Relaxed structures from a DFT study of atomic F adsorbed on Mo/Si-terminated tetragonal MoSi2(110)

They can include metastable forms and reference structures, such as a clean host or a free molecule. Learned potentials proposed many of the starting structures, and made any amorphous part.

A slab (FMo28Si56), relaxed in rev-vdW-DF2 with the first 42 atoms held:
85
Lattice="12.0174 0 0 -6.0044 10.4182 0 0 0 22.5" pbc="T T F"
Si 10.746 0.245 6
Mo 8.155 0.744 6
Si 5.564 1.243 6
Si 3.021 1.733 6
Mo 0.43 2.232 6
Si 9.857 2.732 6
Si 7.314 3.222 6
Mo 4.723 3.721 6
Si 2.132 4.22 6
Si -0.411 4.71 6
Mo -3.002 5.209 6
Si 6.424 5.708 6
Si 3.881 6.198 6
Mo 1.29 6.697 6
Si -1.301 7.197 6
Si -3.844 7.686 6
Mo 5.583 8.186 6
Si 2.992 8.685 6
Si 0.449 9.175 6
Mo -2.142 9.674 6
Si -4.733 10.173 6
Mo 0 0 8.274
Si 9.426 0.499 8.274
Si 6.884 0.989 8.274
Mo 4.293 1.488 8.274
Si 1.702 1.988 8.274
Si -0.841 2.477 8.274
Mo 8.585 2.977 8.274
Si 5.994 3.476 8.274
Si 3.451 3.966 8.274
Mo 0.86 4.465 8.274
Si -1.731 4.964 8.274
Si 7.744 5.454 8.274
Mo 5.153 5.953 8.274
Si 2.562 6.452 8.274
Si 0.019 6.942 8.274
Mo -2.572 7.441 8.274
Si 6.854 7.941 8.274
Si 4.312 8.431 8.274
Mo 1.721 8.93 8.274
Si -0.871 9.429 8.274
Si -3.413 9.919 8.274
Mo 8.15 0.723 10.531
Mo 0.429 2.228 10.517
Mo 4.722 3.72 10.516
Mo -3.002 5.213 10.517
Mo 1.295 6.718 10.531
Mo 5.581 8.187 10.524
Mo -2.141 9.672 10.524
Si 10.747 0.246 10.559
Si 5.563 1.244 10.56
Si 3.02 1.732 10.569
Si 9.857 2.735 10.563
Si 7.313 3.226 10.562
Si 2.132 4.215 10.563
Si -0.412 4.706 10.563
Si 6.425 5.709 10.57
Si 3.882 6.196 10.559
Si -1.303 7.195 10.56
Si -3.846 7.686 10.574
Si 2.985 8.686 10.588
Si 0.455 9.173 10.587
Si -4.731 10.173 10.575
Mo 12.006 0.006 12.716
Mo 4.302 1.484 12.713
Mo 8.58 2.974 12.707
Mo 0.864 4.466 12.707
Mo 5.141 5.956 12.713
Mo -2.563 7.435 12.716
Si 9.432 0.554 12.802
Si 6.893 1.046 12.809
Si 1.682 1.982 12.827
Si -0.818 2.482 12.831
Si 5.974 3.487 12.831
Si 3.471 3.954 12.831
Si -1.755 4.959 12.831
Si 7.762 5.458 12.827
Si 2.551 6.395 12.809
Si 0.012 6.886 12.801
Si 4.359 8.425 12.807
Si -0.919 9.434 12.807
Si 6.832 7.945 12.855
Mo 1.72 8.929 12.917
Si -3.392 9.914 12.855
F 1.721 8.929 14.851

A slab (FMo28Si56), relaxed in rev-vdW-DF2 with the first 42 atoms held:
85
Lattice="12.0174 0 0 -6.0044 10.4182 0 0 0 22.5" pbc="T T F"
Si 10.746 0.245 6
Mo 8.155 0.744 6
Si 5.564 1.243 6
Si 3.021 1.733 6
Mo 0.43 2.232 6
Si 9.857 2.732 6
Si 7.314 3.222 6
Mo 4.723 3.721 6
Si 2.132 4.22 6
Si -0.411 4.71 6
Mo -3.002 5.209 6
Si 6.424 5.708 6
Si 3.881 6.198 6
Mo 1.29 6.697 6
Si -1.301 7.197 6
Si -3.844 7.686 6
Mo 5.583 8.186 6
Si 2.992 8.685 6
Si 0.449 9.175 6
Mo -2.142 9.674 6
Si -4.733 10.173 6
Mo 0 0 8.274
Si 9.426 0.499 8.274
Si 6.884 0.989 8.274
Mo 4.293 1.488 8.274
Si 1.702 1.988 8.274
Si -0.841 2.477 8.274
Mo 8.585 2.977 8.274
Si 5.994 3.476 8.274
Si 3.451 3.966 8.274
Mo 0.86 4.465 8.274
Si -1.731 4.964 8.274
Si 7.744 5.454 8.274
Mo 5.153 5.953 8.274
Si 2.562 6.452 8.274
Si 0.019 6.942 8.274
Mo -2.572 7.441 8.274
Si 6.854 7.941 8.274
Si 4.312 8.431 8.274
Mo 1.721 8.93 8.274
Si -0.871 9.429 8.274
Si -3.413 9.919 8.274
Mo 8.158 0.745 10.514
Mo 0.433 2.23 10.515
Mo 4.728 3.719 10.515
Mo -3.003 5.209 10.518
Mo 1.301 6.695 10.51
Mo 5.586 8.184 10.514
Mo -2.141 9.676 10.519
Si 10.744 0.243 10.569
Si 5.568 1.241 10.565
Si 3.022 1.735 10.572
Si 9.861 2.734 10.562
Si 7.316 3.222 10.566
Si 2.133 4.219 10.566
Si -0.402 4.722 10.573
Si 6.425 5.708 10.571
Si 3.875 6.198 10.572
Si -1.289 7.195 10.599
Si -3.844 7.688 10.563
Si 2.992 8.684 10.567
Si 0.454 9.161 10.573
Si -4.731 10.171 10.57
Mo 4.301 1.486 12.721
Mo 8.593 2.983 12.717
Mo 0.864 4.45 12.719
Mo 5.143 5.949 12.722
Mo -2.599 7.447 12.719
Mo 1.726 8.945 12.722
Mo 6.011 10.417 12.72
Si 9.403 0.504 12.82
Si 6.906 1 12.811
Si 1.675 1.984 12.826
Si -0.825 2.474 12.81
Si 5.975 3.48 12.817
Si 3.473 3.96 12.807
Si -1.728 4.994 12.796
Si 7.764 5.446 12.822
Si 2.49 6.464 12.832
Si 6.824 7.939 12.822
Si 4.334 8.423 12.813
Si -0.88 9.395 12.796
Si -3.384 9.931 12.822
Si 0.029 6.94 13.198
F -0.165 6.977 14.856

A slab (FMo28Si56), relaxed in rev-vdW-DF2 with the first 42 atoms held:
85
Lattice="12.0174 0 0 -6.0044 10.4182 0 0 0 22.5" pbc="T T F"
Si 10.746 0.245 6
Mo 8.155 0.744 6
Si 5.564 1.243 6
Si 3.021 1.733 6
Mo 0.43 2.232 6
Si 9.857 2.732 6
Si 7.314 3.222 6
Mo 4.723 3.721 6
Si 2.132 4.22 6
Si -0.411 4.71 6
Mo -3.002 5.209 6
Si 6.424 5.708 6
Si 3.881 6.198 6
Mo 1.29 6.697 6
Si -1.301 7.197 6
Si -3.844 7.686 6
Mo 5.583 8.186 6
Si 2.992 8.685 6
Si 0.449 9.175 6
Mo -2.142 9.674 6
Si -4.733 10.173 6
Mo 0 0 8.274
Si 9.426 0.499 8.274
Si 6.884 0.989 8.274
Mo 4.293 1.488 8.274
Si 1.702 1.988 8.274
Si -0.841 2.477 8.274
Mo 8.585 2.977 8.274
Si 5.994 3.476 8.274
Si 3.451 3.966 8.274
Mo 0.86 4.465 8.274
Si -1.731 4.964 8.274
Si 7.744 5.454 8.274
Mo 5.153 5.953 8.274
Si 2.562 6.452 8.274
Si 0.019 6.942 8.274
Mo -2.572 7.441 8.274
Si 6.854 7.941 8.274
Si 4.312 8.431 8.274
Mo 1.721 8.93 8.274
Si -0.871 9.429 8.274
Si -3.413 9.919 8.274
Mo 8.153 0.747 10.515
Mo 0.428 2.231 10.514
Mo 4.723 3.718 10.52
Mo 9.013 5.21 10.515
Mo 1.281 6.699 10.51
Mo 5.584 8.185 10.518
Mo -2.147 9.676 10.515
Si 10.742 0.242 10.563
Si 5.564 1.241 10.572
Si 3.018 1.736 10.565
Si 9.859 2.733 10.57
Si 7.312 3.223 10.57
Si 2.128 4.234 10.573
Si -0.41 4.71 10.567
Si 6.426 5.707 10.563
Si 3.871 6.199 10.6
Si -1.294 7.197 10.572
Si -3.843 7.686 10.571
Si 2.984 8.673 10.573
Si 0.449 9.175 10.566
Si -4.735 10.172 10.566
Mo 4.285 1.49 12.721
Mo 8.588 2.977 12.72
Mo 0.855 4.449 12.722
Mo 5.181 5.947 12.72
Mo -2.562 7.446 12.722
Mo 1.719 8.944 12.719
Mo 6.006 10.411 12.717
Si 9.411 0.502 12.81
Si 6.911 0.992 12.826
Si 1.68 1.977 12.811
Si -0.818 2.472 12.82
Si 5.966 3.463 12.823
Si 3.462 4 12.797
Si -1.752 4.971 12.813
Si 7.775 5.455 12.823
Si 0.092 6.93 12.832
Si 6.835 7.949 12.822
Si 4.31 8.4 12.796
Si -0.891 9.434 12.807
Si -3.394 9.914 12.817
Si 2.553 6.455 13.198
F 2.745 6.419 14.855

A slab (FMo28Si56), relaxed in rev-vdW-DF2 with the first 42 atoms held:
85
Lattice="12.0174 0 0 -6.0044 10.4182 0 0 0 22.5" pbc="T T F"
Si 10.746 0.245 6
Mo 8.155 0.744 6
Si 5.564 1.243 6
Si 3.021 1.733 6
Mo 0.43 2.232 6
Si 9.857 2.732 6
Si 7.314 3.222 6
Mo 4.723 3.721 6
Si 2.132 4.22 6
Si -0.411 4.71 6
Mo -3.002 5.209 6
Si 6.424 5.708 6
Si 3.881 6.198 6
Mo 1.29 6.697 6
Si -1.301 7.197 6
Si -3.844 7.686 6
Mo 5.583 8.186 6
Si 2.992 8.685 6
Si 0.449 9.175 6
Mo -2.142 9.674 6
Si -4.733 10.173 6
Mo 0 0 8.274
Si 9.426 0.499 8.274
Si 6.884 0.989 8.274
Mo 4.293 1.488 8.274
Si 1.702 1.988 8.274
Si -0.841 2.477 8.274
Mo 8.585 2.977 8.274
Si 5.994 3.476 8.274
Si 3.451 3.966 8.274
Mo 0.86 4.465 8.274
Si -1.731 4.964 8.274
Si 7.744 5.454 8.274
Mo 5.153 5.953 8.274
Si 2.562 6.452 8.274
Si 0.019 6.942 8.274
Mo -2.572 7.441 8.274
Si 6.854 7.941 8.274
Si 4.312 8.431 8.274
Mo 1.721 8.93 8.274
Si -0.871 9.429 8.274
Si -3.413 9.919 8.274
Mo 8.145 0.746 10.511
Mo 0.431 2.232 10.518
Mo 4.718 3.723 10.515
Mo -3.005 5.211 10.515
Mo 1.288 6.696 10.514
Mo 5.583 8.183 10.52
Mo -2.145 9.675 10.515
Si 10.735 0.246 10.6
Si 5.57 1.243 10.572
Si 3.021 1.733 10.571
Si 9.848 2.72 10.573
Si 7.313 3.222 10.566
Si 2.13 4.219 10.566
Si -0.415 4.707 10.563
Si 6.424 5.706 10.572
Si 3.878 6.2 10.565
Si -1.298 7.198 10.569
Si -3.845 7.688 10.57
Si 2.988 8.698 10.573
Si 0.45 9.175 10.567
Si -4.731 10.172 10.563
Mo 4.302 1.493 12.722
Mo 8.583 2.991 12.72
Mo 0.853 4.458 12.718
Mo 5.145 5.955 12.722
Mo -2.57 7.442 12.72
Mo 1.715 8.915 12.722
Mo -5.976 10.412 12.719
Si 6.955 0.977 12.832
Si 1.681 1.996 12.822
Si -0.842 2.448 12.797
Si 5.973 3.481 12.807
Si 3.471 3.961 12.817
Si -1.746 4.967 12.81
Si 7.771 5.457 12.826
Si 2.54 6.442 12.811
Si 0.043 6.937 12.82
Si 6.826 7.928 12.822
Si 4.322 8.463 12.796
Si -0.893 9.436 12.813
Si -3.382 9.92 12.824
Si 9.419 0.501 13.193
F 9.607 0.465 14.851
